Relaxed surfaces of ZrScCu2As3 (R3m)

Miller indices refer to the conventional cell with roughly a = 3.9 Å, c = 28.3 Å. A slab's termination, or an adsorbate's site, needn't be the most stable one. Unless it was free, the lattice is the bulk crystal's, which may come from another functional.

A (0001) slab with O added as an adsorbate (As9Cu6OSc3Zr3), relaxed in RPBE with the first 12 atoms held:
22
Lattice="0 6.9068 0 -5.9815 3.4534 0 0 0 22.7893" pbc="T T F"
Cu 0 0 6.788
As -3.988 2.302 6.832
As 0 2.302 6.832
Cu -1.994 3.453 6.788
As -1.994 5.756 6.832
Cu -3.988 6.907 6.788
Zr -1.994 1.151 8.569
Zr -3.988 4.605 8.569
Zr 0 4.605 8.569
As 0 0 10.157
As -1.994 3.453 10.157
As -3.988 6.907 10.157
Sc 0 2.302 11.596
Sc -3.988 2.302 11.759
Sc -1.994 5.756 11.759
O 0 2.302 13.586
Cu 0 0.308 13.711
Cu -1.727 3.3 13.711
As -3.677 4.425 13.709
As 0 4.963 13.709
Cu -4.254 6.753 13.711
As -2.305 7.879 13.709

A (0001) slab with O added as an adsorbate (As9Cu6OSc3Zr3), relaxed in RPBE with the first 12 atoms held:
22
Lattice="0 6.9068 0 -5.9815 3.4534 0 0 0 22.7893" pbc="T T F"
Cu 0 0 6.597
Cu -1.994 3.453 6.597
Cu -3.988 6.907 6.597
As -1.994 1.151 6.862
As -3.988 4.605 6.862
As 0 4.605 6.862
Sc -3.988 2.302 8.494
Sc 0 2.302 8.494
Sc -1.994 5.756 8.494
As 0 0 10.132
As -1.994 3.453 10.132
As -3.988 6.907 10.132
Zr -3.988 4.605 11.524
Zr -1.994 1.151 11.776
Zr 0 4.604 11.776
Cu -5.732 3.598 13.573
Cu -2.244 3.598 13.574
O -3.988 4.604 13.559
Cu -3.988 6.618 13.574
As -0.296 2.473 13.671
As -1.698 5.927 13.671
As -3.987 8.867 13.671

A (0001) slab with O2H added as an adsorbate (As9Cu6HO2Sc3Zr3), relaxed in RPBE with the first 12 atoms held:
24
Lattice="0 6.9068 0 -5.9815 3.4534 0 0 0 22.7893" pbc="T T F"
Cu 0 0 6.597
Cu -1.994 3.453 6.597
Cu -3.988 6.907 6.597
As -1.994 1.151 6.862
As -3.988 4.605 6.862
As 0 4.605 6.862
Sc -3.988 2.302 8.494
Sc 0 2.302 8.494
Sc -1.994 5.756 8.494
As 0 0 10.132
As -1.994 3.453 10.132
As -3.988 6.907 10.132
Zr -1.959 1.131 11.747
Zr -4.031 4.578 11.748
Zr -5.979 8.092 11.74
As -1.962 5.773 13.341
As 0 2.27 13.353
As -4.017 9.224 13.357
Cu -1.994 3.456 13.559
Cu -3.984 6.905 13.56
Cu -5.978 3.451 14.135
O -5.967 10.271 16.053
O -1.095 0.685 16.588
H -1.317 7.05 17.37

A (0001) slab with O2H added as an adsorbate (As9Cu6HO2Sc3Zr3), relaxed in RPBE with the first 12 atoms held:
24
Lattice="0 6.9068 0 -5.9815 3.4534 0 0 0 22.7893" pbc="T T F"
Cu 0 0 6.788
As -3.988 2.302 6.832
As 0 2.302 6.832
Cu -1.994 3.453 6.788
As -1.994 5.756 6.832
Cu -3.988 6.907 6.788
Zr -1.994 1.151 8.569
Zr -3.988 4.605 8.569
Zr 0 4.605 8.569
As 0 0 10.157
As -1.994 3.453 10.157
As -3.988 6.907 10.157
Sc -0.002 2.242 11.804
Sc -4.007 2.324 11.794
Sc -1.973 5.778 11.801
As -4.025 4.584 13.379
As -0.003 4.661 13.358
As -1.967 8.041 13.385
Cu -1.988 3.46 13.637
Cu -4.003 6.911 13.631
Cu -0.021 6.91 14.248
O -5.765 10.193 16.135
O -0.973 6.281 16.801
H -0.584 5.678 17.466
